Relaxed point defects in YZr4N5 (C2/m)

Each is one defect in a periodic cell, named by the atoms that it adds and removes. Nearby atoms may have rearranged, and its site needn't be the most stable one. Unless it was free, the lattice is the bulk crystal's, which may come from another functional.

One N vacancy (N39Y8Zr32), relaxed in r2SCAN:
79
Lattice="3.9595 -6.5545 -6.9919 -3.9595 -6.5545 6.9919 -2.9697 0 -13.9838" pbc="T T T"
Zr 0.04 -6.554 -15.353
N -1.407 -8.205 -14.693
N -1.407 -4.904 -14.693
Y -2.949 -6.554 -14.003
N 0.916 -6.554 -13.244
Zr -0.503 -8.194 -12.579
Zr -0.503 -4.915 -12.579
N -1.961 -9.826 -11.837
N -1.976 -6.554 -11.827
N -1.961 -3.283 -11.837
Zr -3.448 -11.439 -11.191
Zr -3.484 -8.207 -11.173
Zr 1.942 -6.554 -11.169
Zr -3.484 -4.902 -11.173
Zr -3.448 -1.67 -11.191
N 0.495 -8.21 -10.488
N 0.495 -4.899 -10.488
Zr -0.993 -9.823 -9.807
Zr -0.952 -6.554 -9.807
Zr -0.993 -3.286 -9.807
N -2.461 -11.459 -9.135
N -2.49 -8.191 -9.142
N 2.966 -6.554 -9.149
N -2.49 -4.918 -9.142
N -2.461 -1.65 -9.135
Zr -3.958 -9.876 -8.438
Zr 1.493 -8.194 -8.396
Zr -3.959 -6.554 -8.437
Zr 1.493 -4.915 -8.396
Zr -3.958 -3.233 -8.438
N 0.091 -9.83 -7.719
N -5.348 -8.188 -7.716
N 0.073 -6.554 -7.732
N -5.348 -4.921 -7.716
N 0.091 -3.279 -7.719
Y -1.476 -11.469 -6.993
Y -1.494 -8.194 -6.991
Y 3.939 -6.554 -6.973
Y -1.494 -4.914 -6.991
Y -1.476 -1.64 -6.993
N -3.061 -9.834 -6.265
N 2.397 -8.205 -6.282
N -3.059 -6.554 -6.27
N 2.397 -4.904 -6.282
N -3.061 -3.275 -6.265
Zr -4.468 -8.18 -5.562
Zr 0.95 -6.554 -5.623
Zr -4.468 -4.929 -5.562
Zr 0.988 -9.788 -5.546
Zr 0.988 -3.321 -5.546
N -5.912 -6.554 -4.857
N -0.48 -11.472 -4.842
N -0.509 -8.205 -4.849
N -0.509 -4.904 -4.849
N -0.48 -1.637 -4.842
Zr -1.977 -9.841 -4.177
Zr -1.949 -6.554 -4.186
Zr -1.977 -3.268 -4.177
N -3.465 -8.187 -3.496
N -3.465 -4.922 -3.496
Zr 0.514 -11.456 -2.81
Zr 0.479 -8.225 -2.793
Zr -4.98 -6.554 -2.806
Zr 0.479 -4.884 -2.793
Zr 0.514 -1.653 -2.81
N -1.009 -9.838 -2.147
N -1.017 -6.554 -2.135
N -1.009 -3.271 -2.147
Zr -2.461 -8.18 -1.429
Zr -2.461 -4.929 -1.429
N -3.87 -6.554 -0.722
Y 0 -9.832 0
Y 0 -3.277 0
N -1.581 -8.188 0.724
N -1.581 -4.921 0.724
Zr -2.97 -6.554 1.445
N -1.98 -9.813 3.496
N -1.98 -6.554 3.496
N -1.98 -3.296 3.496
